Relaxed structures: Pnma ZrGe(010) on Fd-3m Bi2Ru2O7(110)

2 cells of ZrGe(010) on 1 of Bi2Ru2O7(110), with [100] along [1-10]; the film is strained by +2.5% and −4.9% in the plane and +1.0% along its normal. The learned potential PET-MAD placed the film on the substrate, for up to three pairs of terminations. DFT then relaxed up to 6 Å on each side of the interface, with the rest of the substrate held and the rest of the film rigid, and the same atoms of each slab alone.

The interface (16 Bi, 24 Ge, 56 O, 16 Ru and 24 Zr atoms), relaxed in r2SCAN+rVV10:
136
Lattice="7.2593 0 0 0 10.2662 0 0 0 38.4" pbc="T T F"
O 6.037 0.064 6.604
O 2.404 2.503 6.608
O 5.237 2.804 6.695
O 1.608 10.026 6.691
Bi 6.977 4.222 6.904
Bi 3.349 8.61 6.896
Ru 3.633 3.832 7.131
Ru 0.003 8.996 7.125
O 5.107 5.187 7.387
O 1.48 7.645 7.391
O 2.394 5.088 7.633
O 6.022 7.744 7.628
Bi 1.931 1.297 8.329
Bi 5.56 1.261 8.329
O 0.115 2.752 8.393
O 3.746 10.075 8.386
O 3.69 2.963 8.828
O 7.243 5.487 8.785
Ru 1.814 6.356 8.835
Ru 5.444 6.477 8.834
O 3.615 7.344 8.78
O 0.062 9.867 8.822
O 5.032 5.227 10.258
O 1.403 7.605 10.261
O 2.081 5.065 10.361
O 5.711 7.767 10.363
Bi 0.152 3.746 10.565
Ru 3.662 3.824 10.639
Ru 0.032 9.009 10.637
Bi 3.783 9.087 10.566
O 2.128 2.616 10.985
O 5.757 10.218 10.982
O 5.023 2.587 11.093
O 1.39 10.248 11.093
O 3.63 0.474 12.396
Ru 1.815 1.283 12.396
Ru 5.444 1.283 12.396
O 0 2.092 12.396
O 3.63 4.659 12.396
O 0 5.133 12.396
Bi 1.815 6.416 12.396
Bi 5.444 6.416 12.396
O 3.63 7.7 12.396
O 0 8.174 12.396
O 1.48 0 13.875
O 5.78 0 13.875
O 2.15 2.567 13.875
O 5.109 2.567 13.875
Bi 0 3.85 14.21
Ru 3.63 3.85 14.21
Ru 0 8.983 14.21
Bi 3.63 8.983 14.21
O 2.15 5.133 14.546
O 5.109 5.133 14.546
O 1.48 7.7 14.546
O 5.78 7.7 14.546
O 7.241 5.616 15.943
O 3.611 7.218 15.942
O 3.625 3.026 16.044
Ru 1.793 6.425 15.953
Ru 5.422 6.408 15.953
O 7.255 9.808 16.043
Bi 1.8 1.196 16.084
Bi 5.43 1.372 16.082
O 0.099 2.633 16.206
O 3.729 10.202 16.205
O 4.937 5.226 17.419
O 1.307 7.609 17.418
O 2.122 5.091 17.488
O 5.751 7.745 17.487
Ru 0.066 9.033 17.85
Ru 3.696 3.803 17.85
Bi 0.224 3.864 17.959
Bi 3.854 8.972 17.959
O 1.459 0.046 18.18
O 5.089 2.524 18.179
O 5.793 0.015 18.253
O 2.163 2.554 18.253
Bi 2.128 6.45 19.287
Bi 5.757 6.389 19.289
O 3.625 0.305 19.669
O 7.255 2.269 19.672
Ru 1.791 1.292 19.781
Ru 5.422 1.28 19.778
O 3.941 4.726 19.78
O 0.312 8.107 19.779
O 1.056 4.717 20.083
O 4.688 8.126 20.084
Zr 0.434 3.333 21.404
Zr 4.061 9.511 21.402
Ge 6.62 0.612 21.754
Ge 2.991 1.966 21.753
Zr 3.967 4.549 21.753
Zr 0.337 8.295 21.752
Ge 6.461 5.842 22.071
Ge 2.831 7.002 22.07
Ge 2.228 3.404 23.709
Ge 5.857 9.441 23.709
Zr 1.209 0.722 23.751
Zr 4.838 1.857 23.751
Ge 5.924 4.272 23.843
Ge 2.294 8.573 23.843
Zr 1.192 5.841 23.957
Zr 4.821 7.004 23.957
Ge 6.501 0.805 25.752
Ge 2.872 1.775 25.753
Zr 0.314 3.244 25.798
Zr 3.903 4.443 25.797
Zr 0.273 8.402 25.797
Zr 3.944 9.601 25.798
Ge 6.48 5.923 25.85
Ge 2.851 6.922 25.851
Zr 1.217 0.688 27.757
Zr 4.851 1.892 27.758
Ge 2.249 3.369 27.763
Ge 5.881 4.344 27.766
Zr 1.217 5.821 27.757
Zr 4.851 7.025 27.758
Ge 2.249 8.502 27.763
Ge 5.881 9.477 27.766
Ge 6.478 0.778 29.703
Ge 2.851 1.799 29.701
Zr 0.276 3.241 29.727
Zr 3.903 4.468 29.724
Ge 6.478 5.911 29.703
Ge 2.851 6.932 29.701
Zr 0.276 8.374 29.727
Zr 3.903 9.602 29.724
Zr 1.24 0.592 31.511
Zr 4.869 1.987 31.514
Zr 1.24 5.725 31.511
Zr 4.869 7.12 31.514
Ge 2.315 3.172 31.8
Ge 5.944 4.537 31.799
Ge 2.315 8.306 31.8
Ge 5.944 9.67 31.799

The slab of Fd-3m Bi2Ru2O7(110) alone (16 Bi, 56 O and 16 Ru atoms), relaxed in r2SCAN+rVV10:
88
Lattice="7.2593 0 0 0 10.2662 0 0 0 26.88" pbc="T T F"
O 6.037 0.064 6.874
O 2.404 2.503 6.878
O 5.237 2.804 6.965
O 1.608 10.026 6.961
Bi 6.977 4.222 7.174
Bi 3.349 8.61 7.166
Ru 3.633 3.832 7.402
Ru 0.003 8.996 7.395
O 5.107 5.187 7.657
O 1.48 7.645 7.661
O 2.394 5.088 7.903
O 6.022 7.744 7.898
Bi 1.931 1.297 8.599
Bi 5.56 1.261 8.599
O 0.115 2.752 8.663
O 3.746 10.075 8.656
O 3.615 7.344 9.05
O 3.69 2.963 9.098
O 7.243 5.487 9.055
Ru 1.814 6.356 9.105
Ru 5.444 6.477 9.104
O 0.062 9.867 9.091
O 5.032 5.227 10.528
O 1.403 7.605 10.531
O 2.081 5.065 10.631
O 5.711 7.767 10.633
Bi 0.152 3.746 10.835
Bi 3.783 9.087 10.836
Ru 3.662 3.824 10.909
Ru 0.032 9.009 10.907
O 2.128 2.616 11.255
O 5.757 10.218 11.252
O 5.023 2.587 11.363
O 1.39 10.248 11.363
O 3.63 0.474 12.666
Ru 1.815 1.283 12.666
Ru 5.444 1.283 12.666
O 0 2.092 12.666
O 3.63 4.659 12.666
O 0 5.133 12.666
Bi 1.815 6.416 12.666
Bi 5.444 6.416 12.666
O 3.63 7.7 12.666
O 0 8.174 12.666
O 1.48 0 14.145
O 5.78 0 14.145
O 2.15 2.567 14.145
O 5.109 2.567 14.145
Bi 0 3.85 14.48
Ru 3.63 3.85 14.48
Ru 0 8.983 14.48
Bi 3.63 8.983 14.48
O 2.15 5.133 14.816
O 5.109 5.133 14.816
O 1.48 7.7 14.816
O 5.78 7.7 14.816
Bi 1.73 1.2 16.2
Bi 5.357 1.369 16.2
O 3.596 0.005 16.271
O 7.226 2.563 16.272
O 3.679 3.095 16.32
O 0.002 5.618 16.314
Ru 1.817 6.418 16.251
Ru 5.444 6.414 16.251
O 3.632 7.213 16.309
O 0.05 9.732 16.32
O 2.104 5.16 17.801
O 5.162 5.159 17.811
O 1.535 7.671 17.813
O 5.732 7.67 17.803
Bi 0.015 3.975 18.141
Bi 3.646 8.869 18.15
Ru 3.631 3.875 18.178
Ru 0.002 8.956 18.174
O 5.144 2.606 18.442
O 1.511 10.226 18.442
O 2.118 2.633 18.458
O 5.752 10.198 18.459
Ru 1.825 1.288 19.761
Ru 5.457 1.278 19.761
Bi 1.83 6.42 19.772
Bi 5.463 6.421 19.772
O 3.638 0.857 19.933
O 0.009 1.705 19.943
O 3.622 4.744 19.862
O 7.253 8.077 19.862
O 0.011 5.086 19.981
O 3.641 7.754 19.984

The strained slab of Pnma ZrGe(010) alone (24 Ge and 24 Zr atoms), relaxed in r2SCAN+rVV10:
48
Lattice="7.2593 0 0 0 10.2662 0 0 0 23.04" pbc="T T F"
Ge 6.455 0.625 6.478
Ge 2.825 1.964 6.478
Ge 6.455 5.758 6.478
Ge 2.825 7.098 6.478
Zr 0.252 3.159 6.767
Zr 3.881 4.564 6.767
Zr 0.252 8.292 6.767
Zr 3.881 9.697 6.767
Zr 1.194 0.688 8.531
Zr 4.824 1.902 8.531
Zr 1.194 5.821 8.531
Zr 4.824 7.035 8.531
Ge 2.259 3.368 8.576
Ge 5.889 4.354 8.575
Ge 2.259 8.501 8.576
Ge 5.889 9.487 8.575
Ge 6.485 0.814 10.519
Ge 2.856 1.774 10.52
Zr 0.278 3.265 10.528
Zr 3.909 4.456 10.528
Ge 6.485 5.947 10.519
Ge 2.856 6.907 10.52
Zr 0.278 8.399 10.528
Zr 3.909 9.589 10.528
Zr 1.204 0.692 12.486
Zr 4.837 1.896 12.487
Ge 2.236 3.373 12.493
Ge 5.867 4.349 12.495
Zr 1.204 5.825 12.486
Zr 4.837 7.03 12.487
Ge 2.236 8.507 12.493
Ge 5.867 9.482 12.495
Ge 6.465 0.783 14.433
Ge 2.837 1.803 14.43
Ge 6.465 5.916 14.433
Ge 2.837 6.936 14.43
Zr 0.263 3.245 14.456
Zr 3.89 4.473 14.453
Zr 0.263 8.378 14.456
Zr 3.89 9.606 14.453
Zr 1.227 0.596 16.24
Zr 4.855 1.991 16.243
Zr 1.227 5.729 16.24
Zr 4.855 7.125 16.243
Ge 2.301 3.177 16.529
Ge 5.931 4.542 16.528
Ge 2.301 8.31 16.529
Ge 5.931 9.675 16.528

The interface (16 Bi, 24 Ge, 56 O, 16 Ru and 24 Zr atoms), relaxed in r2SCAN+rVV10:
136
Lattice="7.2593 0 0 0 10.2662 0 0 0 38.4" pbc="T T F"
O 3.644 0.983 6.699
O 0.016 1.593 6.69
O 0.005 5.051 6.691
O 3.633 7.77 6.689
O 3.635 4.75 6.816
O 0.009 8.074 6.811
Ru 1.83 1.294 6.916
Ru 5.461 1.274 6.915
Bi 1.817 6.426 6.884
Bi 5.451 6.402 6.884
O 5.163 2.624 8.243
O 2.099 2.66 8.219
O 1.534 10.207 8.243
O 5.735 10.166 8.211
Ru 3.627 3.883 8.489
Ru 0.001 8.945 8.485
Bi 0.023 4.023 8.579
Bi 3.652 8.808 8.575
O 2.127 5.18 8.882
O 5.151 5.176 8.873
O 1.524 7.655 8.87
O 5.759 7.652 8.881
O 3.555 0.002 10.409
O 7.184 2.558 10.412
O 3.715 3.15 10.377
O 0.006 5.638 10.39
Ru 1.823 6.417 10.44
Ru 5.452 6.415 10.44
O 3.637 7.197 10.389
O 0.083 9.685 10.375
Bi 1.643 1.117 10.482
Bi 5.273 1.445 10.483
O 2.15 5.133 11.886
O 5.109 5.133 11.886
O 1.48 7.7 11.886
O 5.78 7.7 11.886
Bi 0 3.85 12.221
Ru 3.63 3.85 12.221
Ru 0 8.983 12.221
Bi 3.63 8.983 12.221
O 1.48 0 12.557
O 5.78 0 12.557
O 2.15 2.567 12.557
O 5.109 2.567 12.557
O 3.63 0.474 14.036
Ru 1.815 1.283 14.036
Ru 5.444 1.283 14.036
O 0 2.092 14.036
O 3.63 4.659 14.036
O 0 5.133 14.036
Bi 1.815 6.416 14.036
Bi 5.444 6.416 14.036
O 3.63 7.7 14.036
O 0 8.174 14.036
O 5.017 2.61 15.348
O 1.387 10.222 15.348
O 2.136 2.594 15.482
O 5.765 10.239 15.482
Bi 0.108 3.751 15.826
Ru 3.654 3.866 15.823
Ru 0.024 8.966 15.823
Bi 3.738 9.082 15.825
O 2.088 5.102 16.102
O 5.717 7.73 16.103
O 5.044 5.192 16.187
O 1.414 7.64 16.187
O 7.212 5.607 17.569
Ru 1.786 6.369 17.587
Ru 5.416 6.463 17.587
O 3.582 7.225 17.569
O 3.617 3.143 17.684
O 7.246 9.689 17.684
Bi 5.841 1.091 17.815
Bi 2.211 1.475 17.815
O 0.425 2.755 18.01
O 4.055 10.077 18.01
O 2.202 5.12 19.23
O 5.832 7.711 19.231
O 5.019 5.43 19.299
O 1.389 7.401 19.299
Bi 7.049 4.315 19.395
Bi 3.419 8.517 19.394
O 5.407 2.773 19.597
Ru 3.734 3.89 19.604
Ru 0.104 8.941 19.604
O 1.777 10.059 19.597
O 6.32 0.452 19.927
O 2.691 2.112 19.927
Zr 1.915 5.816 21.109
Zr 5.545 7.015 21.109
Zr 1.897 0.828 21.334
Zr 5.526 1.737 21.334
Ge 0.726 3.291 21.905
Ge 4.327 4.358 21.896
Ge 0.698 8.473 21.896
Ge 4.356 9.54 21.905
Ge 3.663 5.994 23.592
Ge 0.033 6.836 23.591
Ge 3.689 0.867 23.682
Ge 0.06 1.696 23.681
Zr 2.618 3.284 23.849
Zr 6.236 4.419 23.764
Zr 2.607 8.411 23.764
Zr 6.247 9.546 23.849
Zr 1.696 0.679 25.705
Zr 5.327 1.884 25.705
Ge 0.62 3.356 25.721
Ge 4.279 4.352 25.718
Zr 1.684 5.811 25.69
Zr 5.315 7.019 25.69
Ge 0.649 8.477 25.716
Ge 4.25 9.473 25.723
Ge 3.655 0.794 27.671
Ge 0.027 1.77 27.674
Zr 2.623 3.246 27.664
Zr 6.256 4.451 27.666
Ge 3.655 5.928 27.671
Ge 0.027 6.903 27.674
Zr 2.623 8.379 27.664
Zr 6.256 9.584 27.666
Zr 1.682 0.666 29.635
Zr 5.309 1.894 29.631
Ge 0.625 3.337 29.611
Ge 4.256 4.357 29.608
Zr 1.682 5.799 29.635
Zr 5.309 7.027 29.631
Ge 0.625 8.47 29.611
Ge 4.256 9.49 29.608
Zr 2.646 3.15 31.419
Zr 6.274 4.545 31.422
Zr 2.646 8.283 31.419
Zr 6.274 9.679 31.422
Ge 3.721 0.598 31.707
Ge 0.09 1.963 31.706
Ge 3.721 5.731 31.707
Ge 0.09 7.096 31.706

The slab of Fd-3m Bi2Ru2O7(110) alone (16 Bi, 56 O and 16 Ru atoms), relaxed in r2SCAN+rVV10:
88
Lattice="7.2593 0 0 0 10.2662 0 0 0 26.88" pbc="T T F"
O 3.644 0.983 6.88
O 0.016 1.593 6.87
O 0.005 5.051 6.872
O 3.633 7.77 6.87
O 3.635 4.75 6.996
O 0.009 8.074 6.991
Ru 1.83 1.294 7.096
Ru 5.461 1.274 7.095
Bi 1.817 6.426 7.064
Bi 5.451 6.402 7.064
O 5.163 2.624 8.423
O 2.099 2.66 8.4
O 1.534 10.207 8.423
O 5.735 10.166 8.391
Ru 3.627 3.883 8.669
Ru 0.001 8.945 8.665
Bi 0.023 4.023 8.759
Bi 3.652 8.808 8.755
O 2.127 5.18 9.062
O 5.151 5.176 9.053
O 1.524 7.655 9.05
O 5.759 7.652 9.061
O 3.555 0.002 10.589
O 7.184 2.558 10.592
O 3.715 3.15 10.557
O 0.006 5.638 10.57
Ru 1.823 6.417 10.62
Ru 5.452 6.415 10.62
O 3.637 7.197 10.569
O 0.083 9.685 10.555
Bi 1.643 1.117 10.662
Bi 5.273 1.445 10.663
O 2.15 5.133 12.066
O 5.109 5.133 12.066
O 1.48 7.7 12.066
O 5.78 7.7 12.066
Bi 0 3.85 12.401
Ru 3.63 3.85 12.401
Ru 0 8.983 12.401
Bi 3.63 8.983 12.401
O 1.48 0 12.737
O 5.78 0 12.737
O 2.15 2.567 12.737
O 5.109 2.567 12.737
O 3.63 0.474 14.216
Ru 1.815 1.283 14.216
Ru 5.444 1.283 14.216
O 0 2.092 14.216
O 3.63 4.659 14.216
O 0 5.133 14.216
Bi 1.815 6.416 14.216
Bi 5.444 6.416 14.216
O 3.63 7.7 14.216
O 0 8.174 14.216
O 4.992 2.576 15.517
O 1.362 10.258 15.516
O 2.126 2.607 15.631
O 5.755 10.226 15.632
Ru 3.646 3.83 15.983
Ru 0.016 9.002 15.983
Bi 0.143 3.763 16.06
Bi 3.774 9.07 16.06
O 2.094 5.088 16.275
O 5.724 7.745 16.276
O 5.018 5.197 16.381
O 1.387 7.635 16.381
O 3.656 2.963 17.785
Ru 1.835 6.37 17.796
Ru 5.464 6.463 17.796
O 0.026 9.87 17.785
O 0.003 5.486 17.852
O 3.633 7.347 17.852
Bi 1.942 1.29 18.235
Bi 5.571 1.276 18.234
O 0.157 2.742 18.214
O 3.786 10.089 18.214
O 2.427 5.103 19.011
O 6.057 7.729 19.012
O 5.125 5.18 19.242
O 1.496 7.654 19.242
Ru 3.629 3.816 19.483
Ru 7.258 9.017 19.483
Bi 6.987 4.203 19.715
Bi 3.358 8.63 19.716
O 5.247 2.781 19.885
O 1.617 10.051 19.885
O 6.06 0.104 19.981
O 2.431 2.463 19.981

The interface (16 Bi, 24 Ge, 56 O, 16 Ru and 24 Zr atoms), relaxed in r2SCAN+rVV10:
136
Lattice="7.2593 0 0 0 10.2662 0 0 0 40.96" pbc="T T F"
O 4.929 2.326 6.555
O 2.09 2.672 6.562
Bi 0.366 4.08 6.711
Ru 3.683 3.684 6.948
O 2.194 5.08 7.273
O 4.897 5.019 7.353
O 7.188 2.821 8.323
O 0.003 5.743 8.33
O 3.549 10.234 8.347
Bi 5.344 1.298 8.463
O 0.011 9.955 8.601
Bi 1.751 1.196 8.674
O 3.635 2.971 8.716
Ru 1.833 6.328 8.744
Ru 5.39 6.285 8.651
O 3.615 7.088 8.768
O 5.791 7.75 9.934
O 1.473 7.819 9.965
Bi 3.655 8.878 10.131
O 2.12 5.137 10.152
O 5.152 5.13 10.155
Ru 7.257 9.07 10.341
Bi 7.186 3.635 10.51
Ru 3.62 3.888 10.453
O 1.484 0.041 10.75
O 2.138 2.567 10.781
O 5.123 2.582 10.787
O 5.848 10.247 10.87
O 3.599 7.756 12.145
O 0 2.086 12.233
O 7.235 5.1 12.177
O 0.018 8.161 12.218
O 3.627 0.576 12.322
Ru 1.852 1.277 12.259
Ru 5.417 1.251 12.251
O 3.647 4.664 12.27
Bi 5.433 6.449 12.302
Bi 1.773 6.481 12.352
O 1.48 0 13.719
O 5.78 0 13.719
O 2.15 2.567 13.719
O 5.109 2.567 13.719
Bi 0 3.85 14.054
Ru 3.63 3.85 14.054
Ru 0 8.983 14.054
Bi 3.63 8.983 14.054
O 2.15 5.133 14.39
O 5.109 5.133 14.39
O 1.48 7.7 14.39
O 5.78 7.7 14.39
Bi 5.445 1.279 15.818
O 0.013 5.695 15.806
Ru 1.804 6.384 15.828
Bi 1.822 1.323 15.888
O 3.639 2.999 15.877
Ru 5.485 6.41 15.857
O 3.637 7.258 15.881
O 7.248 9.782 15.868
O 3.61 10.205 15.995
O 7.22 2.697 16.096
O 2.24 5.15 17.239
O 5.778 7.701 17.338
O 5.13 5.098 17.385
O 1.545 7.671 17.378
Ru 3.586 3.824 17.664
Bi 3.618 8.803 17.656
Ru 0 9.001 17.704
O 2.12 2.538 18.002
Bi 7.132 3.671 17.986
O 5.775 10.248 17.98
O 1.519 10.261 17.977
O 5.115 2.56 18.083
Bi 1.604 6.279 19.189
Ru 5.483 1.141 19.416
Ru 1.808 1.2 19.419
O 7.256 1.898 19.358
Bi 5.088 6.147 19.407
O 3.434 4.842 19.466
O 0.229 8.246 19.498
O 3.647 0.485 19.623
O 3.207 7.605 19.894
O 6.137 4.541 20.589
O 5.825 9.986 20.921
O 1.62 0.073 21.084
Ru 6.6 7.997 21.161
Bi 3.578 9.26 21.368
O 0.829 6.406 21.551
Zr 0.025 0.076 22.269
Zr 6.723 5.063 22.327
O 5.589 6.791 22.647
Ge 0.822 2.708 22.744
Ge 1.205 7.838 22.723
Ge 5.01 0.017 24.418
Zr 6.031 7.637 24.442
Ge 1.494 1.12 24.546
Ge 4.897 5.024 24.612
Ge 1.356 6.216 24.634
Zr 6.1 2.493 24.716
Zr 2.399 3.77 24.709
Zr 2.442 8.898 24.745
Ge 4.471 8.763 26.533
Zr 3.384 1.164 26.56
Ge 0.786 2.664 26.607
Ge 4.416 3.608 26.597
Zr 6.962 5.099 26.591
Zr 3.37 6.317 26.577
Ge 0.742 7.788 26.57
Zr 6.991 10.252 26.559
Ge 5.036 0.079 28.536
Ge 1.412 1.071 28.537
Zr 6.059 2.536 28.538
Zr 2.433 3.739 28.537
Ge 5.036 5.212 28.536
Ge 1.412 6.204 28.537
Zr 6.059 7.67 28.538
Zr 2.433 8.873 28.537
Zr 3.359 1.178 30.518
Ge 0.794 2.627 30.494
Ge 4.419 3.643 30.461
Zr 7.035 5.101 30.492
Zr 3.359 6.311 30.518
Ge 0.794 7.76 30.494
Ge 4.419 8.776 30.461
Zr 7.035 10.234 30.492
Zr 2.438 3.791 32.312
Zr 2.438 8.924 32.312
Zr 6.029 2.542 32.37
Zr 6.029 7.676 32.37
Ge 5.17 0.027 32.513
Ge 5.17 5.16 32.513
Ge 1.246 1.128 32.658
Ge 1.246 6.261 32.658
Zr 3.469 1.248 34.107
Zr 3.469 6.381 34.107
Ge 4.348 3.775 34.432
Ge 4.348 8.908 34.432

The slab of Fd-3m Bi2Ru2O7(110) alone (16 Bi, 56 O and 16 Ru atoms), relaxed in r2SCAN+rVV10:
88
Lattice="7.2593 0 0 0 10.2662 0 0 0 30.24" pbc="T T F"
O 4.929 2.326 7.124
O 2.09 2.672 7.131
Bi 0.366 4.08 7.279
Ru 3.683 3.684 7.517
O 2.194 5.08 7.842
O 4.897 5.019 7.922
O 7.188 2.821 8.892
O 0.003 5.743 8.898
O 3.549 10.234 8.915
Bi 5.344 1.298 9.032
Bi 1.751 1.196 9.243
Ru 5.39 6.285 9.22
O 0.011 9.955 9.17
O 3.635 2.971 9.285
Ru 1.833 6.328 9.312
O 3.615 7.088 9.337
O 1.473 7.819 10.534
O 5.791 7.75 10.503
O 2.12 5.137 10.72
O 5.152 5.13 10.724
Bi 3.655 8.878 10.7
Ru 7.257 9.07 10.91
Ru 3.62 3.888 11.022
Bi 7.186 3.635 11.079
O 1.484 0.041 11.319
O 2.138 2.567 11.35
O 5.123 2.582 11.356
O 5.848 10.247 11.439
O 7.235 5.1 12.746
O 3.599 7.756 12.714
Ru 1.852 1.277 12.828
Ru 5.417 1.251 12.819
O 0 2.086 12.802
O 3.647 4.664 12.839
O 0.018 8.161 12.787
O 3.627 0.576 12.89
Bi 5.433 6.449 12.871
Bi 1.773 6.481 12.921
O 1.48 0 14.288
O 5.78 0 14.288
O 2.15 2.567 14.288
O 5.109 2.567 14.288
Bi 0 3.85 14.623
Ru 3.63 3.85 14.623
Ru 0 8.983 14.623
Bi 3.63 8.983 14.623
O 2.15 5.133 14.958
O 5.109 5.133 14.958
O 1.48 7.7 14.958
O 5.78 7.7 14.958
Bi 5.414 1.339 16.341
Bi 1.81 1.266 16.391
O 7.25 5.66 16.4
Ru 1.79 6.394 16.428
Ru 5.466 6.388 16.424
O 3.636 7.211 16.449
O 0.013 9.791 16.414
O 0.016 2.572 16.476
O 3.659 3.013 16.452
O 3.654 10.181 16.519
O 2.122 5.054 17.832
O 5.081 5.17 17.948
O 1.443 7.685 17.864
O 5.734 7.638 17.995
Ru 7.242 8.996 18.22
Ru 3.616 3.862 18.282
Bi 3.742 8.824 18.254
Bi 0.156 3.793 18.455
O 5.715 10.238 18.503
O 1.445 0 18.551
O 2.115 2.554 18.608
O 4.976 2.583 18.748
O 7.25 1.975 19.877
Ru 1.724 1.168 19.982
Ru 5.489 1.178 19.955
O 3.614 4.862 20.05
Bi 5.431 6.164 19.987
Bi 1.89 6.456 19.986
O 0.048 8.181 20.044
O 3.603 0.407 20.192
O 0.298 5.092 20.245
O 4.095 7.899 20.405
O 6.036 0.035 21.312
O 1.516 0.141 21.692
Ru 0.183 9.021 21.694
O 1.824 7.888 21.873
Bi 3.56 9.259 21.919
O 6.517 8.239 22.891

The strained slab of Pnma ZrGe(010) alone (24 Ge and 24 Zr atoms), relaxed in r2SCAN+rVV10:
48
Lattice="7.2593 0 0 0 10.2662 0 0 0 25.6" pbc="T T F"
Ge 0.694 2.64 6.892
Ge 0.694 7.773 6.892
Zr 7.088 0.02 7.159
Zr 7.088 5.153 7.159
Ge 4.946 0.124 8.713
Ge 4.946 5.257 8.713
Ge 1.541 1.211 8.788
Ge 1.541 6.344 8.789
Zr 2.403 3.845 8.938
Zr 2.403 8.978 8.938
Zr 6.116 2.599 8.997
Zr 6.116 7.732 8.997
Zr 7.008 0.064 10.845
Zr 3.398 1.242 10.816
Ge 4.431 3.718 10.823
Zr 7.008 5.197 10.845
Zr 3.398 6.375 10.816
Ge 4.431 8.851 10.823
Ge 0.822 2.734 10.872
Ge 0.822 7.867 10.872
Ge 5.061 0.165 12.803
Ge 1.437 1.157 12.804
Zr 6.084 2.622 12.804
Zr 2.458 3.825 12.804
Ge 5.061 5.298 12.803
Ge 1.437 6.29 12.804
Zr 6.084 7.755 12.804
Zr 2.458 8.958 12.804
Ge 4.445 3.729 14.727
Ge 4.445 8.862 14.727
Zr 7.061 0.054 14.759
Zr 3.385 1.264 14.785
Ge 0.82 2.712 14.761
Zr 7.061 5.187 14.759
Zr 3.385 6.397 14.785
Ge 0.82 7.846 14.761
Zr 6.054 2.628 16.637
Zr 2.463 3.876 16.578
Zr 6.054 7.761 16.637
Zr 2.463 9.009 16.578
Ge 5.195 0.113 16.779
Ge 5.195 5.246 16.779
Ge 1.271 1.214 16.924
Ge 1.271 6.347 16.924
Zr 3.494 1.333 18.374
Zr 3.494 6.466 18.374
Ge 4.373 3.861 18.699
Ge 4.373 8.994 18.699
